Relaxed structures from a DFT study of the etch step (*O)2SiCl2 + HF(g) → (*O)SiCl2F + *OH (HF breaking the Si-O back bond; once the site has reacted with 1 HCl) on α-cristobalite SiO2(101) with 4.9 single silanols per nm²

They can include metastable forms, forms that only their symmetry keeps from distorting, and reference structures, such as a clean host or a free molecule. Many lattices were held, and may come from another functional. Learned potentials proposed many of the starting structures, and made any amorphous part.

A slab (2 Cl, 1 F, 17 H, 63 O and 32 Si atoms), relaxed in r2SCAN+rVV10 with the first 40 atoms held:
115
Lattice="12.8567 0 0 -2.0524 12.6918 0 0 0 22.5" pbc="T T F"
H 7.08 2.814 6
H 3.353 5.987 6
H -0.375 9.16 6
H 8.755 12.333 6
H 1.73 0.184 6.474
H 10.859 3.357 6.474
H 7.132 6.53 6.474
H 3.405 9.703 6.474
O 5.86 1.102 7.332
O 2.133 4.275 7.332
O 11.262 7.448 7.332
O 7.535 10.621 7.332
Si 6.589 2.542 7.355
Si 2.862 5.715 7.355
Si -0.866 8.888 7.355
Si 8.264 12.061 7.355
Si 2.254 0.295 7.843
O 9.267 0.518 7.774
Si 11.383 3.467 7.843
O 5.539 3.691 7.774
Si 7.656 6.64 7.843
O 1.812 6.864 7.774
Si 3.929 9.813 7.843
O 10.941 10.037 7.774
O 0 2.816 7.898
O 9.129 5.989 7.898
O 5.402 9.162 7.898
O 1.675 12.335 7.898
Si 5.232 0.017 8.345
O 2.383 1.84 8.29
Si 1.505 3.19 8.345
O 11.512 5.013 8.29
Si 10.634 6.363 8.345
O 7.785 8.186 8.29
Si 6.907 9.536 8.345
O 4.058 11.358 8.29
O 7.806 2.577 8.414
O 4.078 5.75 8.414
O 0.351 8.923 8.414
O 9.481 12.096 8.414
Si 9.112 1.725 8.836
Si 10.773 11.237 8.842
O 10.411 2.681 8.868
Si 5.377 4.893 8.853
O 6.683 5.842 8.866
Si 1.65 8.061 8.854
O 2.95 9.023 8.865
O -0.771 12.184 8.868
O 1.535 3.906 9.782
O 10.657 7.018 9.819
O 6.958 10.154 9.827
O 5.239 0.547 9.906
O 8.951 1.135 10.329
O 5.191 4.294 10.345
O 1.463 7.451 10.337
O 10.492 10.656 10.316
O 0.335 2.106 11.202
Si 0.931 3.609 11.237
O 9.268 5.32 11.233
Si 10.015 6.757 11.272
O 5.582 8.425 11.269
Si 6.261 9.892 11.262
Si 4.607 0.388 11.392
O 5.107 10.981 11.542
O 1.811 11.664 11.541
O -0.194 4.7 11.621
O 8.984 7.945 11.641
O 3.576 1.611 11.665
H 5.427 11.879 11.719
Si 9.595 1.327 11.796
O -0.313 10.07 11.815
Si 11.102 10.791 11.804
Si 5.74 4.48 11.86
Si 1.984 7.608 11.865
O 11.084 0.746 11.957
O 7.217 3.851 12.023
O 3.465 6.998 12.044
O 9.612 2.879 12.22
O -1.504 12.34 12.205
Si 12.628 1.058 12.305
O 2.135 3.753 12.302
Si 8.749 4.244 12.335
O 5.858 6.028 12.268
O 2.078 9.164 12.28
O 11.196 6.772 12.38
Si 4.995 7.393 12.379
O 7.457 10.009 12.367
Si 1.137 10.466 12.408
O 5.744 0.53 12.588
O 8.65 0.388 12.745
Si 3.368 2.814 12.742
Si -0.372 5.866 12.743
Si 8.756 9.114 12.746
O 4.731 3.675 12.844
O 0.95 6.79 12.811
O 10.062 10.073 12.818
H 7.052 12.373 13.218
O -0.073 1.717 13.783
O 8.926 4.881 13.822
O 5.093 8.021 13.866
O 0.871 10.878 13.946
Si 6.309 0.431 14.082
H 0.836 1.766 14.123
O 2.86 2.248 14.181
H 9.833 4.888 14.162
O -0.761 5.19 14.175
H 5.973 8.216 14.21
O 8.381 8.463 14.189
H -0.3 4.383 14.429
F 5.09 11.815 14.36
H 8.826 7.651 14.45
H 1.605 11.09 14.529
H 3.421 1.64 14.682
Cl 7.195 2.097 14.768
Cl 4.78 0.145 15.462

A slab (2 Cl, 1 F, 17 H, 63 O and 32 Si atoms), relaxed in r2SCAN+rVV10 with the first 40 atoms held:
115
Lattice="12.8567 0 0 -2.0524 12.6918 0 0 0 22.5" pbc="T T F"
H 7.08 2.814 6
H 3.353 5.987 6
H -0.375 9.16 6
H 8.755 12.333 6
H 1.73 0.184 6.474
H 10.859 3.357 6.474
H 7.132 6.53 6.474
H 3.405 9.703 6.474
O 5.86 1.102 7.332
O 2.133 4.275 7.332
O 11.262 7.448 7.332
O 7.535 10.621 7.332
Si 6.589 2.542 7.355
Si 2.862 5.715 7.355
Si -0.866 8.888 7.355
Si 8.264 12.061 7.355
Si 2.254 0.295 7.843
O 9.267 0.518 7.774
Si 11.383 3.467 7.843
O 5.539 3.691 7.774
Si 7.656 6.64 7.843
O 1.812 6.864 7.774
Si 3.929 9.813 7.843
O 10.941 10.037 7.774
O 0 2.816 7.898
O 9.129 5.989 7.898
O 5.402 9.162 7.898
O 1.675 12.335 7.898
Si 5.232 0.017 8.345
O 2.383 1.84 8.29
Si 1.505 3.19 8.345
O 11.512 5.013 8.29
Si 10.634 6.363 8.345
O 7.785 8.186 8.29
Si 6.907 9.536 8.345
O 4.058 11.358 8.29
O 7.806 2.577 8.414
O 4.078 5.75 8.414
O 0.351 8.923 8.414
O 9.481 12.096 8.414
Si 5.382 4.895 8.844
Si 10.778 11.236 8.849
Si 9.103 1.719 8.85
O 10.408 2.668 8.869
O 6.679 5.853 8.86
Si 1.651 8.066 8.857
O 2.952 9.025 8.862
O -0.772 12.189 8.866
O 1.523 3.825 9.827
O 10.658 7.043 9.808
O 6.975 10.158 9.821
O 5.26 0.625 9.85
O 8.867 1.127 10.349
O 5.222 4.289 10.327
O 10.561 10.648 10.335
O 1.47 7.512 10.364
H 5.444 12.037 10.766
O 9.121 5.485 11.224
Si 9.959 6.87 11.248
Si 6.226 10.041 11.248
Si 4.575 0.545 11.312
O -0.017 2.272 11.287
Si 0.835 3.647 11.275
O 5.38 8.671 11.346
O 5.211 11.303 11.35
O 3.542 1.771 11.529
O 1.772 11.814 11.451
O -0.144 4.904 11.55
O 8.973 8.108 11.562
Si 5.688 4.609 11.845
Si 9.403 1.459 11.855
Si 1.931 7.743 11.904
Si 11.033 10.917 11.86
O 10.832 0.775 12.097
O 9.565 3.046 12.082
O 5.811 6.193 12.1
O -0.348 10.299 12.084
O 7.145 3.979 12.157
O 3.392 7.122 12.172
O -1.683 12.494 12.156
Si 8.696 4.387 12.34
O 2.039 9.32 12.259
O 5.72 0.749 12.438
Si 12.381 1.16 12.378
O 1.978 3.654 12.42
O 11.116 6.851 12.382
Si 4.939 7.522 12.407
O 7.378 10.079 12.385
Si 1.177 10.667 12.423
Si 3.355 2.864 12.731
Si -0.412 5.99 12.723
Si 8.695 9.205 12.73
O 4.597 3.901 12.799
O 0.851 6.993 12.849
O 9.978 10.189 12.844
O 8.343 0.823 12.898
Si 6.887 0.593 13.517
O 8.975 4.985 13.825
O -0.223 1.758 13.858
O 5.157 8.021 13.928
O 1.215 11.208 13.976
H 9.897 4.966 14.125
O -0.784 5.233 14.118
O 8.329 8.456 14.127
O 3.213 2.123 14.163
H 6.065 8.204 14.209
H -0.299 4.431 14.346
H 8.77 7.623 14.329
H 0.335 1.204 14.432
H 2.083 11.272 14.396
Cl 4.686 11.479 14.45
H 3.985 2.152 14.737
H -0.01 12.059 14.688
Cl 6.588 2 14.967
F -0.77 12.462 15.099

A slab (2 Cl, 1 F, 17 H, 63 O and 32 Si atoms), relaxed in r2SCAN+rVV10 with the first 40 atoms held:
115
Lattice="12.8567 0 0 -2.0524 12.6918 0 0 0 22.5" pbc="T T F"
H 7.08 2.814 6
H 3.353 5.987 6
H -0.375 9.16 6
H 8.755 12.333 6
H 1.73 0.184 6.474
H 10.859 3.357 6.474
H 7.132 6.53 6.474
H 3.405 9.703 6.474
O 5.86 1.102 7.332
O 2.133 4.275 7.332
O 11.262 7.448 7.332
O 7.535 10.621 7.332
Si 6.589 2.542 7.355
Si 2.862 5.715 7.355
Si -0.866 8.888 7.355
Si 8.264 12.061 7.355
Si 2.254 0.295 7.843
O 9.267 0.518 7.774
Si 11.383 3.467 7.843
O 5.539 3.691 7.774
Si 7.656 6.64 7.843
O 1.812 6.864 7.774
Si 3.929 9.813 7.843
O 10.941 10.037 7.774
O 0 2.816 7.898
O 9.129 5.989 7.898
O 5.402 9.162 7.898
O 1.675 12.335 7.898
Si 5.232 0.017 8.345
O 2.383 1.84 8.29
Si 1.505 3.19 8.345
O 11.512 5.013 8.29
Si 10.634 6.363 8.345
O 7.785 8.186 8.29
Si 6.907 9.536 8.345
O 4.058 11.358 8.29
O 7.806 2.577 8.414
O 4.078 5.75 8.414
O 0.351 8.923 8.414
O 9.481 12.096 8.414
Si 10.777 11.238 8.847
Si 9.109 1.721 8.852
O 10.409 2.675 8.868
Si 5.378 4.893 8.853
O 6.68 5.848 8.861
Si 1.649 8.063 8.85
O 2.949 9.025 8.865
O -0.769 12.186 8.866
O 1.526 3.886 9.792
O 10.662 7.047 9.805
O 6.98 10.147 9.825
O 5.234 0.581 9.875
O 5.199 4.301 10.343
O 1.452 7.473 10.341
O 10.543 10.677 10.341
O 8.928 1.13 10.356
H 5.45 12.024 10.829
O 0.127 2.217 11.221
Si 0.854 3.664 11.234
O 9.112 5.491 11.21
Si 9.959 6.869 11.242
Si 6.243 10.021 11.259
Si 4.63 0.544 11.379
O 5.427 8.632 11.371
O 5.195 11.254 11.354
O -0.206 4.844 11.542
O 3.579 1.757 11.597
O 8.985 8.113 11.56
O 1.813 11.832 11.636
Si 9.461 1.478 11.862
Si 5.683 4.579 11.869
Si 1.933 7.677 11.873
Si 11.056 10.91 11.856
O -0.328 10.258 12.005
O 10.915 0.846 12.136
O 9.591 3.069 12.085
O 7.151 3.951 12.121
O 3.402 7.069 12.111
O 5.82 6.158 12.157
O 2.035 9.25 12.24
O -1.634 12.475 12.215
O 2.021 3.765 12.34
Si 8.689 4.391 12.326
Si 12.476 1.18 12.367
O 11.12 6.841 12.374
Si 4.935 7.489 12.413
O 7.41 10.09 12.381
Si 1.186 10.596 12.44
O 5.81 0.77 12.457
Si 3.323 2.891 12.747
Si -0.43 5.948 12.711
Si 8.717 9.205 12.734
O 4.617 3.857 12.845
O 0.86 6.923 12.827
O 8.42 0.8 12.882
O 10.015 10.176 12.854
Si 6.973 0.621 13.558
O -0.114 1.85 13.824
O 8.941 5.015 13.806
O 5.06 7.999 13.941
O 1.218 11.001 14.043
H 0.815 1.881 14.113
H 9.853 4.977 14.133
O -0.8 5.208 14.114
O 8.363 8.455 14.132
O 2.872 2.24 14.155
H -0.378 4.363 14.307
H 8.732 7.579 14.29
H 5.938 8.246 14.26
Cl 4.832 11.522 14.497
H 3.429 1.602 14.646
H 1.03 10.283 14.656
H 1.762 12.191 14.839
Cl 6.753 2.083 14.944
F 4.106 0.266 15.35

A slab (2 Cl, 1 F, 17 H, 63 O and 32 Si atoms), relaxed in r2SCAN+rVV10 with the first 40 atoms held:
115
Lattice="12.8567 0 0 -2.0524 12.6918 0 0 0 22.5" pbc="T T F"
H 7.08 2.814 6
H 3.353 5.987 6
H -0.375 9.16 6
H 8.755 12.333 6
H 1.73 0.184 6.474
H 10.859 3.357 6.474
H 7.132 6.53 6.474
H 3.405 9.703 6.474
O 5.86 1.102 7.332
O 2.133 4.275 7.332
O 11.262 7.448 7.332
O 7.535 10.621 7.332
Si 6.589 2.542 7.355
Si 2.862 5.715 7.355
Si -0.866 8.888 7.355
Si 8.264 12.061 7.355
Si 2.254 0.295 7.843
O 9.267 0.518 7.774
Si 11.383 3.467 7.843
O 5.539 3.691 7.774
Si 7.656 6.64 7.843
O 1.812 6.864 7.774
Si 3.929 9.813 7.843
O 10.941 10.037 7.774
O 0 2.816 7.898
O 9.129 5.989 7.898
O 5.402 9.162 7.898
O 1.675 12.335 7.898
Si 5.232 0.017 8.345
O 2.383 1.84 8.29
Si 1.505 3.19 8.345
O 11.512 5.013 8.29
Si 10.634 6.363 8.345
O 7.785 8.186 8.29
Si 6.907 9.536 8.345
O 4.058 11.358 8.29
O 7.806 2.577 8.414
O 4.078 5.75 8.414
O 0.351 8.923 8.414
O 9.481 12.096 8.414
Si 9.108 1.721 8.846
O 10.408 2.674 8.869
Si 5.378 4.892 8.853
O 6.679 5.848 8.863
Si 1.65 8.065 8.858
O 2.952 9.024 8.863
Si 10.777 11.237 8.851
O -0.771 12.189 8.865
O 1.525 3.879 9.797
O 10.646 7.034 9.813
O 6.966 10.149 9.825
O 5.265 0.609 9.862
O 8.915 1.113 10.342
O 5.199 4.289 10.34
O 10.545 10.676 10.342
O 1.464 7.5 10.36
H 5.38 11.948 10.724
O 0.087 2.222 11.209
Si 0.84 3.656 11.233
O 9.086 5.493 11.235
Si 4.595 0.494 11.333
Si 9.946 6.866 11.253
Si 6.236 10.003 11.26
O 5.431 8.607 11.365
O 5.199 11.253 11.369
O -0.204 4.848 11.545
O 1.829 11.754 11.475
O 3.542 1.701 11.575
O 8.978 8.115 11.573
Si 9.452 1.462 11.839
Si 5.665 4.55 11.873
Si 1.924 7.71 11.905
Si 11.064 10.913 11.859
O -0.328 10.265 12.013
O 10.895 0.824 12.128
O 9.572 3.051 12.061
O 7.135 3.929 12.147
O 5.787 6.126 12.177
O 3.391 7.088 12.152
O -1.64 12.485 12.198
O 2.006 3.717 12.347
Si 8.677 4.373 12.335
O 2.032 9.271 12.292
Si 12.456 1.175 12.354
O 11.104 6.831 12.384
Si 4.933 7.479 12.427
O 7.392 10.083 12.389
O 5.749 0.722 12.46
Si 1.18 10.632 12.461
Si 3.303 2.83 12.729
Si -0.434 5.95 12.716
Si 8.715 9.218 12.738
O 4.605 3.788 12.832
O 0.849 6.925 12.831
O 10.003 10.193 12.849
O 8.403 0.783 12.866
Si 6.958 0.521 13.482
O -0.152 1.852 13.812
O 8.947 4.942 13.832
O 5.12 8.006 13.943
O 1.114 11.166 13.982
H 0.765 1.83 14.131
O 2.862 2.167 14.14
H 9.873 4.948 14.121
O -0.811 5.196 14.112
O 8.35 8.487 14.145
H 6.023 8.186 14.238
H -0.387 4.349 14.296
H 8.845 7.701 14.396
Cl 4.779 11.437 14.449
H 1.906 11.377 14.486
H 3.395 1.528 14.638
Cl 6.737 1.956 14.96
F 4.287 0.473 15.779
H 5.131 0.896 15.777

A slab (2 Cl, 1 F, 17 H, 63 O and 32 Si atoms), relaxed in r2SCAN+rVV10 with the first 40 atoms held:
115
Lattice="12.8567 0 0 -2.0524 12.6918 0 0 0 22.5" pbc="T T F"
H 7.08 2.814 6
H 3.353 5.987 6
H -0.375 9.16 6
H 8.755 12.333 6
H 1.73 0.184 6.474
H 10.859 3.357 6.474
H 7.132 6.53 6.474
H 3.405 9.703 6.474
O 5.86 1.102 7.332
O 2.133 4.275 7.332
O 11.262 7.448 7.332
O 7.535 10.621 7.332
Si 6.589 2.542 7.355
Si 2.862 5.715 7.355
Si -0.866 8.888 7.355
Si 8.264 12.061 7.355
Si 2.254 0.295 7.843
O 9.267 0.518 7.774
Si 11.383 3.467 7.843
O 5.539 3.691 7.774
Si 7.656 6.64 7.843
O 1.812 6.864 7.774
Si 3.929 9.813 7.843
O 10.941 10.037 7.774
O 0 2.816 7.898
O 9.129 5.989 7.898
O 5.402 9.162 7.898
O 1.675 12.335 7.898
Si 5.232 0.017 8.345
O 2.383 1.84 8.29
Si 1.505 3.19 8.345
O 11.512 5.013 8.29
Si 10.634 6.363 8.345
O 7.785 8.186 8.29
Si 6.907 9.536 8.345
O 4.058 11.358 8.29
O 7.806 2.577 8.414
O 4.078 5.75 8.414
O 0.351 8.923 8.414
O 9.481 12.096 8.414
Si 9.103 1.721 8.848
Si 5.38 4.894 8.846
O 10.408 2.669 8.87
O 6.679 5.852 8.861
Si 1.65 8.064 8.855
O 2.953 9.023 8.862
Si 10.779 11.237 8.854
O -0.771 12.19 8.865
O 1.518 3.835 9.822
O 10.652 7.04 9.808
O 6.983 10.144 9.83
O 5.264 0.621 9.853
O 8.867 1.129 10.345
O 5.211 4.292 10.331
O 1.464 7.483 10.349
O 10.564 10.681 10.352
H 5.416 11.994 10.76
O 0.019 2.214 11.243
O 9.106 5.473 11.218
Si 9.949 6.855 11.243
Si 4.573 0.509 11.314
Si 0.821 3.621 11.259
Si 6.248 10.02 11.261
O 5.441 8.633 11.386
O 5.221 11.27 11.37
O 1.785 11.774 11.423
O 3.535 1.732 11.544
O -0.187 4.849 11.556
O 8.955 8.092 11.552
Si 9.395 1.463 11.851
Si 5.677 4.576 11.856
Si 1.931 7.711 11.887
Si 11.06 10.906 11.88
O 10.827 0.78 12.086
O 9.566 3.045 12.09
O 7.138 3.945 12.148
O 5.81 6.153 12.148
O 3.399 7.092 12.138
O -0.322 10.294 12.069
O 2.048 9.281 12.235
O -1.694 12.476 12.248
Si 8.682 4.379 12.338
O 5.713 0.709 12.448
Si 12.374 1.153 12.37
O 1.964 3.641 12.404
O 11.108 6.836 12.373
Si 4.938 7.488 12.427
O 7.417 10.108 12.399
Si 1.208 10.644 12.44
Si 3.33 2.837 12.728
Si -0.427 5.961 12.715
Si 8.721 9.178 12.736
O 4.59 3.849 12.802
O 0.854 6.943 12.825
O 10.018 10.133 12.846
O 8.332 0.813 12.881
Si 6.885 0.568 13.524
O -0.288 1.842 13.831
O 8.95 4.986 13.821
H 7.642 11.467 13.793
O 5.107 7.992 13.952
O 1.283 11.169 13.969
H 9.87 4.965 14.128
O -0.804 5.222 14.118
O 8.317 8.429 14.119
O 3.082 2.143 14.172
H 0.502 1.592 14.324
H -0.367 4.385 14.317
H 8.757 7.602 14.343
H 6.006 8.171 14.262
H 2.131 11.101 14.419
Cl 4.737 11.452 14.456
F 8.054 11.812 14.554
H 3.856 1.905 14.693
Cl 6.561 1.968 14.969

A slab (2 Cl, 1 F, 17 H, 63 O and 32 Si atoms), relaxed in r2SCAN+rVV10 with the first 40 atoms held:
115
Lattice="12.8567 0 0 -2.0524 12.6918 0 0 0 22.5" pbc="T T F"
H 7.08 2.814 6
H 3.353 5.987 6
H -0.375 9.16 6
H 8.755 12.333 6
H 1.73 0.184 6.474
H 10.859 3.357 6.474
H 7.132 6.53 6.474
H 3.405 9.703 6.474
O 5.86 1.102 7.332
O 2.133 4.275 7.332
O 11.262 7.448 7.332
O 7.535 10.621 7.332
Si 6.589 2.542 7.355
Si 2.862 5.715 7.355
Si -0.866 8.888 7.355
Si 8.264 12.061 7.355
Si 2.254 0.295 7.843
O 9.267 0.518 7.774
Si 11.383 3.467 7.843
O 5.539 3.691 7.774
Si 7.656 6.64 7.843
O 1.812 6.864 7.774
Si 3.929 9.813 7.843
O 10.941 10.037 7.774
O 0 2.816 7.898
O 9.129 5.989 7.898
O 5.402 9.162 7.898
O 1.675 12.335 7.898
Si 5.232 0.017 8.345
O 2.383 1.84 8.29
Si 1.505 3.19 8.345
O 11.512 5.013 8.29
Si 10.634 6.363 8.345
O 7.785 8.186 8.29
Si 6.907 9.536 8.345
O 4.058 11.358 8.29
O 7.806 2.577 8.414
O 4.078 5.75 8.414
O 0.351 8.923 8.414
O 9.481 12.096 8.414
Si 9.106 1.72 8.848
O 10.409 2.672 8.87
Si 5.378 4.892 8.853
O 6.679 5.85 8.862
Si 1.65 8.064 8.853
O 2.953 9.021 8.864
Si 10.778 11.237 8.852
O -0.776 12.192 8.863
O 1.545 3.883 9.8
O 10.652 7.049 9.806
O 6.955 10.152 9.83
O 5.256 0.605 9.855
O 5.208 4.298 10.344
O 1.454 7.481 10.346
O 10.55 10.674 10.346
O 8.916 1.124 10.355
H 5.474 12.021 10.875
O 0.143 2.225 11.215
Si 0.886 3.663 11.249
O 9.091 5.516 11.219
Si 9.954 6.883 11.246
O 1.579 11.726 11.209
Si 4.496 0.411 11.277
O 5.405 8.605 11.343
Si 6.22 9.993 11.26
O 5.192 11.252 11.395
O 3.545 1.694 11.546
O -0.158 4.853 11.572
O 8.99 8.133 11.574
Si 9.492 1.499 11.832
Si 5.684 4.551 11.875
Si 1.919 7.723 11.881
Si 11.033 10.906 11.875
O 9.614 3.088 12.043
O 10.938 0.85 12.085
O 7.162 3.955 12.145
O 3.377 7.096 12.147
O -0.395 10.199 12.107
O 5.776 6.13 12.19
O 2.031 9.302 12.206
O -1.616 12.475 12.2
Si 12.496 1.177 12.348
Si 8.699 4.397 12.326
Si 1.138 10.642 12.34
O 2.045 3.707 12.375
O 11.114 6.834 12.374
Si 4.919 7.483 12.421
O 7.359 10.065 12.405
H 4.153 12.357 12.438
O 5.537 0.37 12.519
Si 3.348 2.804 12.714
Si -0.419 5.971 12.721
O 4.639 3.769 12.832
O 0.847 6.968 12.835
Si 8.692 9.215 12.751
O 8.454 0.839 12.883
O 9.943 10.234 12.862
O -0.124 1.835 13.817
O 8.98 4.974 13.818
O 1.29 11.287 13.828
O 5.089 8.04 13.928
H 0.789 1.802 14.145
O 2.964 2.079 14.124
H 9.906 4.977 14.107
O -0.799 5.236 14.127
O 8.34 8.465 14.149
H 5.982 8.239 14.238
H 2.17 11.251 14.216
H -0.351 4.409 14.339
Si 8.184 0.455 14.414
H 3.465 1.291 14.362
H 8.792 7.642 14.362
F 5.274 11.82 14.44
Cl 7.124 1.901 15.331
Cl 9.911 0.1 15.388

A slab (2 Cl, 1 F, 17 H, 63 O and 32 Si atoms), relaxed in r2SCAN+rVV10 with the first 40 atoms held:
115
Lattice="12.8567 0 0 -2.0524 12.6918 0 0 0 22.5" pbc="T T F"
H 7.08 2.814 6
H 3.353 5.987 6
H -0.375 9.16 6
H 8.755 12.333 6
H 1.73 0.184 6.474
H 10.859 3.357 6.474
H 7.132 6.53 6.474
H 3.405 9.703 6.474
O 5.86 1.102 7.332
O 2.133 4.275 7.332
O 11.262 7.448 7.332
O 7.535 10.621 7.332
Si 6.589 2.542 7.355
Si 2.862 5.715 7.355
Si -0.866 8.888 7.355
Si 8.264 12.061 7.355
Si 2.254 0.295 7.843
O 9.267 0.518 7.774
Si 11.383 3.467 7.843
O 5.539 3.691 7.774
Si 7.656 6.64 7.843
O 1.812 6.864 7.774
Si 3.929 9.813 7.843
O 10.941 10.037 7.774
O 0 2.816 7.898
O 9.129 5.989 7.898
O 5.402 9.162 7.898
O 1.675 12.335 7.898
Si 5.232 0.017 8.345
O 2.383 1.84 8.29
Si 1.505 3.19 8.345
O 11.512 5.013 8.29
Si 10.634 6.363 8.345
O 7.785 8.186 8.29
Si 6.907 9.536 8.345
O 4.058 11.358 8.29
O 7.806 2.577 8.414
O 4.078 5.75 8.414
O 0.351 8.923 8.414
O 9.481 12.096 8.414
Si 9.105 1.72 8.85
Si 10.777 11.237 8.849
O 10.409 2.672 8.87
Si 5.379 4.892 8.853
O 6.679 5.85 8.862
Si 1.65 8.065 8.854
O 2.953 9.021 8.865
O -0.774 12.19 8.864
O 1.552 3.886 9.799
O 10.661 7.044 9.807
O 6.94 10.155 9.83
O 5.263 0.596 9.856
O 5.208 4.295 10.343
O 10.534 10.67 10.339
O 8.917 1.134 10.36
O 1.454 7.49 10.351
H 5.409 12.008 10.986
O 0.197 2.188 11.207
Si 0.903 3.644 11.249
O 9.116 5.472 11.201
Si 9.961 6.851 11.242
Si 4.511 0.436 11.284
O 5.426 8.569 11.337
Si 6.215 9.975 11.265
O 1.62 11.734 11.271
O 5.156 11.197 11.449
O 3.531 1.711 11.492
O -0.166 4.812 11.576
O 8.981 8.089 11.574
Si 9.516 1.477 11.832
Si 5.689 4.532 11.875
Si 1.918 7.703 11.891
Si 11.043 10.872 11.862
O 10.973 0.838 12.044
O -0.379 10.161 12.044
O 9.62 3.06 12.096
O 7.168 3.936 12.135
O 3.381 7.08 12.142
O 5.78 6.107 12.208
O -1.598 12.435 12.216
Si 12.527 1.148 12.335
Si 8.704 4.378 12.326
O 2.019 9.273 12.268
O 2.054 3.708 12.384
O 11.119 6.805 12.373
Si 4.924 7.463 12.42
O 7.373 10.042 12.396
Si 1.141 10.626 12.351
O 5.542 0.507 12.529
Si 3.352 2.786 12.698
Si -0.42 5.935 12.721
Si 8.698 9.179 12.744
H 4.058 12.424 12.651
O 4.647 3.745 12.83
O 0.851 6.928 12.834
O 8.52 0.764 12.892
O 9.966 10.182 12.853
O -0.112 1.817 13.804
O 8.967 5.004 13.805
O 1.3 11.327 13.813
O 5.087 8.028 13.926
H 0.8 1.784 14.137
O 2.977 2.017 14.086
H 9.886 4.985 14.114
O -0.796 5.201 14.129
O 8.356 8.427 14.145
H 5.981 8.223 14.236
H 3.478 1.214 14.279
H -0.378 4.352 14.315
H 8.736 7.554 14.296
Si 8.359 0.318 14.421
F 5.207 11.879 14.473
H 1.431 10.75 14.57
Cl 8.016 12.246 15.167
Cl 7.724 1.87 15.537

A slab (2 Cl, 1 F, 17 H, 63 O and 32 Si atoms), relaxed in r2SCAN+rVV10 with the first 40 atoms held:
115
Lattice="12.8567 0 0 -2.0524 12.6918 0 0 0 22.5" pbc="T T F"
H 7.08 2.814 6
H 3.353 5.987 6
H -0.375 9.16 6
H 8.755 12.333 6
H 1.73 0.184 6.474
H 10.859 3.357 6.474
H 7.132 6.53 6.474
H 3.405 9.703 6.474
O 5.86 1.102 7.332
O 2.133 4.275 7.332
O 11.262 7.448 7.332
O 7.535 10.621 7.332
Si 6.589 2.542 7.355
Si 2.862 5.715 7.355
Si -0.866 8.888 7.355
Si 8.264 12.061 7.355
Si 2.254 0.295 7.843
O 9.267 0.518 7.774
Si 11.383 3.467 7.843
O 5.539 3.691 7.774
Si 7.656 6.64 7.843
O 1.812 6.864 7.774
Si 3.929 9.813 7.843
O 10.941 10.037 7.774
O 0 2.816 7.898
O 9.129 5.989 7.898
O 5.402 9.162 7.898
O 1.675 12.335 7.898
Si 5.232 0.017 8.345
O 2.383 1.84 8.29
Si 1.505 3.19 8.345
O 11.512 5.013 8.29
Si 10.634 6.363 8.345
O 7.785 8.186 8.29
Si 6.907 9.536 8.345
O 4.058 11.358 8.29
O 7.806 2.577 8.414
O 4.078 5.75 8.414
O 0.351 8.923 8.414
O 9.481 12.096 8.414
Si 10.776 11.237 8.85
Si 9.105 1.719 8.852
O 10.408 2.671 8.87
Si 5.379 4.893 8.852
O 6.679 5.85 8.862
Si 1.651 8.065 8.854
O 2.954 9.022 8.865
O -0.775 12.189 8.864
O 1.547 3.875 9.804
O 10.67 7.052 9.802
O 6.948 10.156 9.829
O 5.259 0.602 9.852
O 5.204 4.299 10.342
O 10.53 10.673 10.341
O 8.916 1.134 10.366
O 1.458 7.495 10.355
H 5.463 12.034 10.925
O 0.156 2.203 11.219
O 9.103 5.501 11.188
Si 9.963 6.87 11.234
Si 4.517 0.441 11.286
Si 0.891 3.645 11.253
O 5.402 8.609 11.345
Si 6.221 9.997 11.263
O 1.608 11.749 11.269
O 5.192 11.25 11.423
O 3.55 1.721 11.514
O -0.161 4.83 11.572
O 8.989 8.113 11.557
Si 9.494 1.503 11.845
Si 5.684 4.555 11.87
Si 1.914 7.72 11.895
Si 11.032 10.885 11.864
O 10.938 0.846 12.093
O 9.622 3.093 12.064
O 7.165 3.961 12.129
O -0.389 10.177 12.051
O 5.778 6.134 12.184
O 3.377 7.102 12.162
O -1.622 12.451 12.211
Si 8.701 4.404 12.311
O 2.009 9.292 12.265
Si 12.5 1.16 12.352
O 2.043 3.699 12.388
O 11.115 6.817 12.37
Si 4.922 7.486 12.422
O 7.374 10.05 12.395
Si 1.131 10.645 12.352
O 5.567 0.476 12.515
H 4.131 12.417 12.534
Si 3.356 2.803 12.709
Si -0.422 5.948 12.72
Si 8.697 9.186 12.739
O 4.64 3.78 12.831
O 0.845 6.946 12.838
O 8.463 0.853 12.913
O 9.959 10.195 12.861
O -0.117 1.824 13.818
O 8.972 5.022 13.792
O 1.291 11.35 13.812
O 5.111 8.038 13.931
H 0.794 1.784 14.149
O 3.001 2.045 14.107
H 9.892 5 14.099
O -0.804 5.212 14.125
O 8.349 8.416 14.129
H 6.014 8.212 14.229
H 3.522 1.259 14.316
H -0.386 4.364 14.317
H 8.735 7.545 14.278
Si 8.217 0.702 14.492
H 1.324 10.777 14.582
Cl 5.346 11.593 14.888
F 9.606 0.785 15.236
Cl 7.051 2.187 15.192
